Relaxed structures: P4/nmm TaMoN(001) on Fdd2 TiP2S6(110)

15 cells of TaMoN(001) on 1 of TiP2S6(110), with [120] along [1-10]; the film is strained by +2.2% and −2.1% in the plane and +0.1% along its normal. The learned potential PET-MAD placed the film on the substrate, for up to three pairs of terminations. DFT then relaxed up to 6 Å on each side of the interface, with the rest of the substrate held and the rest of the film rigid, and the same atoms of each slab alone.

The interface (60 Mo, 60 N, 24 P, 72 S, 60 Ta and 12 Ti atoms), relaxed in r2SCAN+rVV10:
288
Lattice="6.7234 0 0 0 21.0637 0 0 0 50.4" pbc="T T F"
S 5.022 15.742 7.695
S 4.814 12.388 7.931
S 1.912 14.223 7.945
P 3.812 14.361 8.272
S 1.493 6.889 8.361
S 4.95 8.815 8.419
S 1.943 10.344 8.359
P 1.526 8.688 9.399
Ti 4.107 10.923 9.408
P 6.114 8.797 10.045
P 4.075 14.108 10.495
Ti 1.368 6.149 10.558
S 0.266 4.04 10.924
S 3.133 12.355 11.034
S 2.817 1.649 11.093
S 3.351 4.986 11.136
S 2.458 8.289 11.149
S 5.829 10.478 11.082
S 6.043 14.176 11.062
S 5.968 7.073 11.158
S 0.046 20.786 11.233
S 6.518 17.447 11.383
S 3.131 19.415 11.37
S 3.189 15.631 11.506
P 2.095 3.449 11.594
P 6.372 19.184 12.398
Ti 5.274 15.76 12.668
Ti 1.937 21.037 12.742
P 4.254 19.194 13.035
P 2.033 3.409 13.818
S 0.65 15.524 13.998
S 4.094 17.452 14.033
S 0.743 19.42 14.092
S 3.872 20.79 14.202
S 1.149 1.654 14.32
S 3.992 3.622 14.255
S 0.572 12.186 14.266
S 4.451 14.154 14.331
S 4.572 10.259 14.384
S 0.977 8.888 14.494
S 1.07 4.993 14.588
S 4.35 6.92 14.553
P 6.41 13.94 14.768
P 4.195 8.674 15.559
Ti 3.138 5.261 15.864
Ti 6.5 10.526 15.864
P 2.082 8.674 16.17
P 6.59 13.94 16.961
S 5.207 4.993 17.14
S 1.927 6.92 17.175
S 5.3 8.888 17.234
S 1.705 10.259 17.344
S 5.128 1.654 17.408
S 1.826 14.154 17.397
S 2.284 3.622 17.473
S 5.705 12.186 17.463
S 2.405 20.79 17.526
S 5.534 19.42 17.636
S 5.627 15.524 17.73
S 2.183 17.452 17.695
P 4.244 3.409 17.91
P 2.028 19.206 18.701
Ti 0.972 15.792 19.006
Ti 4.333 21.058 19.006
P 6.638 19.206 19.312
P 4.423 3.409 20.103
S 3.04 15.524 20.282
S 6.484 17.452 20.318
S 3.133 19.42 20.377
S 6.382 3.622 20.539
S 6.262 20.79 20.486
S 3.538 1.654 20.605
S 2.962 12.186 20.55
S 0.118 14.154 20.615
S 0.239 10.259 20.669
S 0.016 6.92 20.837
S 3.367 8.888 20.778
S 3.46 4.993 20.872
P 2.077 13.94 21.052
P 6.574 8.671 21.847
Ti 5.548 5.245 22.139
Ti 2.158 10.532 22.137
P 4.458 8.661 22.469
S 0.996 5.05 23.278
P 2.105 13.964 23.285
S 4.336 6.899 23.477
S 0.965 8.883 23.52
S 4.606 17.611 23.536
S 1.253 19.635 23.534
S 0.989 1.656 23.562
S 4.058 10.242 23.659
S 4.875 3.578 23.782
S 1.281 12.172 23.764
S 4.004 14.288 23.929
S 0.945 15.542 23.887
S 4.723 21.013 23.858
P 0.15 3.432 24.105
Ti 3.006 16.324 24.757
P 4.34 19.232 24.759
Ti 0.097 21.038 25.041
P 2.207 18.806 25.164
P 0.483 3.515 26.287
S 5.571 19.289 26.402
S 2.471 3.579 26.628
S 1.836 20.287 26.629
S 6.381 1.671 26.776
S 5.914 4.987 26.796
S 3.216 16.533 26.887
N 2.11 1.126 29.09
N 4.774 2.537 29.119
N 3.437 5.39 29.093
N 6.133 6.805 29.138
N 2.099 8.166 29.06
N 4.794 9.561 29.062
N 0.763 10.96 29.05
N 3.458 12.356 29.052
N 6.156 13.759 29.064
N 2.102 15.114 29.145
N 0.775 17.942 29.065
N 3.481 19.369 29.1
N 6.137 20.774 29.103
N 0.746 3.94 29.175
N 4.858 16.552 29.156
Ta 0.065 1.792 29.345
Ta 2.748 3.268 29.283
Ta 5.484 4.653 29.326
Ta 2.815 17.236 29.321
Ta 5.481 18.699 29.334
Ta 1.468 20.048 29.3
Ta 4.111 0.435 29.404
Ta 1.416 6.045 29.418
Ta 4.109 7.444 29.442
Ta 0.086 8.861 29.44
Ta 2.782 10.26 29.429
Ta 5.47 11.665 29.43
Ta 1.443 13.052 29.438
Ta 4.133 14.473 29.412
Ta 0.119 15.877 29.443
Mo 2.103 1.123 31.241
Mo 0.765 10.96 31.247
Mo 3.459 12.364 31.247
Mo 0.776 17.985 31.235
Mo 3.457 19.374 31.243
Mo 6.153 20.779 31.242
Mo 4.785 2.538 31.256
Mo 0.761 3.928 31.278
Mo 3.451 5.335 31.253
Mo 6.138 6.747 31.279
Mo 2.106 8.154 31.25
Mo 4.795 9.56 31.254
Mo 6.146 13.764 31.253
Mo 2.12 15.172 31.277
Mo 4.806 16.58 31.273
Mo 4.127 0.422 32.737
Mo 0.091 1.829 32.745
Mo 2.782 3.23 32.749
Mo 0.097 15.873 32.75
Mo 5.477 18.679 32.745
Mo 1.437 20.084 32.744
Mo 5.464 4.637 32.752
Mo 1.438 6.043 32.751
Mo 4.122 7.451 32.751
Mo 0.091 8.857 32.754
Mo 2.78 10.259 32.752
Mo 5.472 11.66 32.752
Mo 1.44 13.06 32.753
Mo 4.132 14.464 32.755
Mo 2.782 17.284 32.753
Ta 2.111 1.129 34.592
Ta 4.8 2.534 34.592
Ta 0.766 3.938 34.592
Ta 3.456 5.342 34.592
Ta 6.145 6.746 34.592
Ta 2.111 8.15 34.592
Ta 4.8 9.555 34.592
Ta 0.766 10.959 34.592
Ta 3.456 12.363 34.592
Ta 6.145 13.768 34.592
Ta 2.111 15.172 34.592
Ta 4.8 16.576 34.592
Ta 0.766 17.98 34.592
Ta 3.456 19.384 34.592
Ta 6.145 20.789 34.592
N 4.127 0.428 34.932
N 0.093 1.833 34.932
N 2.783 3.237 34.932
N 5.472 4.641 34.932
N 1.438 6.045 34.932
N 4.127 7.449 34.932
N 0.093 8.854 34.932
N 2.783 10.258 34.932
N 5.472 11.662 34.932
N 1.438 13.067 34.932
N 4.127 14.471 34.932
N 0.093 15.875 34.932
N 2.783 17.279 34.932
N 5.472 18.683 34.932
N 1.438 20.088 34.932
N 2.11 1.129 36.849
N 4.799 2.534 36.849
N 0.765 3.938 36.849
N 3.455 5.342 36.849
N 6.144 6.746 36.849
N 2.11 8.151 36.849
N 4.799 9.555 36.849
N 0.765 10.959 36.849
N 3.455 12.363 36.849
N 6.144 13.768 36.849
N 2.11 15.172 36.849
N 4.799 16.576 36.849
N 0.765 17.98 36.849
N 3.455 19.384 36.849
N 6.144 20.789 36.849
Ta 4.128 0.427 37.189
Ta 0.094 1.831 37.189
Ta 2.783 3.235 37.189
Ta 5.473 4.639 37.189
Ta 1.438 6.044 37.189
Ta 4.128 7.448 37.189
Ta 0.094 8.852 37.189
Ta 2.783 10.257 37.189
Ta 5.473 11.661 37.189
Ta 1.438 13.065 37.189
Ta 4.128 14.469 37.189
Ta 0.094 15.873 37.189
Ta 2.783 17.278 37.189
Ta 5.473 18.682 37.189
Ta 1.438 20.086 37.189
Mo 2.105 1.134 39.024
Mo 4.794 2.538 39.024
Mo 0.76 3.943 39.024
Mo 3.45 5.347 39.024
Mo 6.139 6.751 39.024
Mo 2.105 8.155 39.024
Mo 4.794 9.56 39.024
Mo 0.76 10.964 39.024
Mo 3.45 12.368 39.024
Mo 6.139 13.772 39.024
Mo 2.105 15.177 39.024
Mo 4.794 16.581 39.024
Mo 0.76 17.985 39.024
Mo 3.45 19.389 39.024
Mo 6.139 20.794 39.024
Mo 4.124 0.432 40.512
Mo 0.09 1.836 40.512
Mo 2.78 3.24 40.512
Mo 5.469 4.645 40.512
Mo 1.435 6.049 40.512
Mo 4.124 7.453 40.512
Mo 0.09 8.857 40.512
Mo 2.78 10.262 40.512
Mo 5.469 11.666 40.512
Mo 1.435 13.07 40.512
Mo 4.124 14.474 40.512
Mo 0.09 15.879 40.512
Mo 2.78 17.283 40.512
Mo 5.469 18.687 40.512
Mo 1.435 20.091 40.512
Ta 2.106 1.135 42.341
Ta 4.796 2.539 42.341
Ta 0.762 3.943 42.341
Ta 3.451 5.348 42.341
Ta 6.14 6.752 42.341
Ta 2.106 8.156 42.341
Ta 4.796 9.56 42.341
Ta 0.762 10.965 42.341
Ta 3.451 12.369 42.341
Ta 6.14 13.773 42.341
Ta 2.106 15.177 42.341
Ta 4.796 16.582 42.341
Ta 0.762 17.986 42.341
Ta 3.451 19.39 42.341
Ta 6.14 20.794 42.341
N 4.123 0.435 42.706
N 0.089 1.839 42.706
N 2.778 3.243 42.706
N 5.468 4.647 42.706
N 1.434 6.052 42.706
N 4.123 7.456 42.706
N 0.089 8.86 42.706
N 2.778 10.264 42.706
N 5.468 11.669 42.706
N 1.434 13.073 42.706
N 4.123 14.477 42.706
N 0.089 15.882 42.706
N 2.778 17.286 42.706
N 5.468 18.69 42.706
N 1.434 20.094 42.706

The strained slab of P4/nmm TaMoN(001) alone (60 Mo, 60 N and 60 Ta atoms), relaxed in r2SCAN+rVV10:
180
Lattice="6.7234 0 0 0 21.0637 0 0 0 26.88" pbc="T T F"
N 2.119 1.137 6.6
N 4.809 2.542 6.6
N 0.775 3.946 6.6
N 3.464 5.35 6.6
N 6.154 6.755 6.6
N 2.119 8.159 6.6
N 4.809 9.563 6.6
N 0.775 10.967 6.6
N 3.464 12.371 6.6
N 6.154 13.776 6.6
N 2.119 15.18 6.6
N 4.809 16.584 6.6
N 0.775 17.988 6.6
N 3.464 19.393 6.6
N 6.154 20.797 6.6
Ta 4.136 0.436 6.989
Ta 0.103 1.84 6.989
Ta 2.792 3.244 6.989
Ta 5.481 4.648 6.989
Ta 1.447 6.053 6.989
Ta 4.136 7.457 6.989
Ta 0.103 8.861 6.989
Ta 2.792 10.265 6.989
Ta 5.481 11.669 6.989
Ta 1.447 13.074 6.989
Ta 4.136 14.478 6.989
Ta 0.103 15.883 6.989
Ta 2.792 17.286 6.989
Ta 5.481 18.691 6.989
Ta 1.447 20.095 6.989
Mo 2.119 1.138 8.799
Mo 4.809 2.542 8.799
Mo 0.775 3.946 8.799
Mo 3.464 5.35 8.799
Mo 6.153 6.755 8.799
Mo 2.119 8.159 8.799
Mo 4.809 9.563 8.799
Mo 0.775 10.967 8.799
Mo 3.464 12.372 8.799
Mo 6.153 13.776 8.799
Mo 2.119 15.18 8.799
Mo 4.809 16.584 8.799
Mo 0.775 17.989 8.799
Mo 3.464 19.393 8.799
Mo 6.153 20.797 8.799
Mo 4.136 0.435 10.302
Mo 0.102 1.84 10.302
Mo 2.792 3.244 10.302
Mo 5.481 4.648 10.302
Mo 1.447 6.053 10.302
Mo 4.136 7.457 10.302
Mo 0.102 8.861 10.302
Mo 2.792 10.265 10.302
Mo 5.481 11.67 10.302
Mo 1.447 13.074 10.302
Mo 4.136 14.478 10.302
Mo 0.102 15.882 10.302
Mo 2.792 17.287 10.302
Mo 5.481 18.691 10.302
Mo 1.447 20.095 10.302
Ta 2.119 1.138 12.142
Ta 4.808 2.542 12.142
Ta 0.774 3.946 12.142
Ta 3.464 5.351 12.142
Ta 6.153 6.755 12.142
Ta 2.119 8.159 12.142
Ta 4.808 9.563 12.142
Ta 0.774 10.967 12.142
Ta 3.464 12.372 12.142
Ta 6.153 13.776 12.142
Ta 2.119 15.18 12.142
Ta 4.808 16.584 12.142
Ta 0.774 17.989 12.142
Ta 3.464 19.393 12.142
Ta 6.153 20.797 12.142
N 4.135 0.437 12.482
N 0.101 1.841 12.482
N 2.791 3.245 12.482
N 5.48 4.649 12.482
N 1.446 6.054 12.482
N 4.135 7.458 12.482
N 0.101 8.862 12.482
N 2.791 10.267 12.482
N 5.48 11.671 12.482
N 1.446 13.075 12.482
N 4.135 14.479 12.482
N 0.101 15.883 12.482
N 2.791 17.288 12.482
N 5.48 18.692 12.482
N 1.446 20.096 12.482
N 2.118 1.138 14.398
N 4.808 2.542 14.398
N 0.773 3.946 14.398
N 3.463 5.351 14.398
N 6.152 6.755 14.398
N 2.118 8.159 14.398
N 4.808 9.563 14.398
N 0.773 10.967 14.398
N 3.463 12.372 14.398
N 6.152 13.776 14.398
N 2.118 15.18 14.398
N 4.808 16.584 14.398
N 0.773 17.989 14.398
N 3.463 19.393 14.398
N 6.152 20.797 14.398
Ta 4.136 0.435 14.738
Ta 0.102 1.839 14.738
Ta 2.791 3.244 14.738
Ta 5.481 4.648 14.738
Ta 1.447 6.052 14.738
Ta 4.136 7.457 14.738
Ta 0.102 8.861 14.738
Ta 2.791 10.265 14.738
Ta 5.481 11.669 14.738
Ta 1.447 13.073 14.738
Ta 4.136 14.478 14.738
Ta 0.102 15.882 14.738
Ta 2.791 17.286 14.738
Ta 5.481 18.691 14.738
Ta 1.447 20.095 14.738
Mo 2.113 1.143 16.574
Mo 4.803 2.547 16.574
Mo 0.768 3.951 16.574
Mo 3.458 5.355 16.574
Mo 6.147 6.76 16.574
Mo 2.113 8.164 16.574
Mo 4.803 9.568 16.574
Mo 0.768 10.972 16.574
Mo 3.458 12.377 16.574
Mo 6.147 13.781 16.574
Mo 2.113 15.185 16.574
Mo 4.803 16.589 16.574
Mo 0.768 17.994 16.574
Mo 3.458 19.398 16.574
Mo 6.147 20.802 16.574
Mo 4.132 0.44 18.061
Mo 0.098 1.845 18.061
Mo 2.788 3.249 18.061
Mo 5.477 4.653 18.061
Mo 1.443 6.057 18.061
Mo 4.132 7.462 18.061
Mo 0.098 8.866 18.061
Mo 2.788 10.27 18.061
Mo 5.477 11.674 18.061
Mo 1.443 13.079 18.061
Mo 4.132 14.483 18.061
Mo 0.098 15.887 18.061
Mo 2.788 17.291 18.061
Mo 5.477 18.696 18.061
Mo 1.443 20.1 18.061
Ta 2.114 1.143 19.89
Ta 4.804 2.548 19.89
Ta 0.77 3.952 19.89
Ta 3.459 5.356 19.89
Ta 6.149 6.761 19.89
Ta 2.114 8.165 19.89
Ta 4.804 9.569 19.89
Ta 0.77 10.973 19.89
Ta 3.459 12.377 19.89
Ta 6.149 13.782 19.89
Ta 2.114 15.186 19.89
Ta 4.804 16.59 19.89
Ta 0.77 17.994 19.89
Ta 3.459 19.399 19.89
Ta 6.149 20.803 19.89
N 4.131 0.443 20.256
N 0.097 1.847 20.256
N 2.787 3.252 20.256
N 5.476 4.656 20.256
N 1.442 6.06 20.256
N 4.131 7.465 20.256
N 0.097 8.869 20.256
N 2.787 10.273 20.256
N 5.476 11.677 20.256
N 1.442 13.082 20.256
N 4.131 14.486 20.256
N 0.097 15.89 20.256
N 2.787 17.294 20.256
N 5.476 18.698 20.256
N 1.442 20.103 20.256
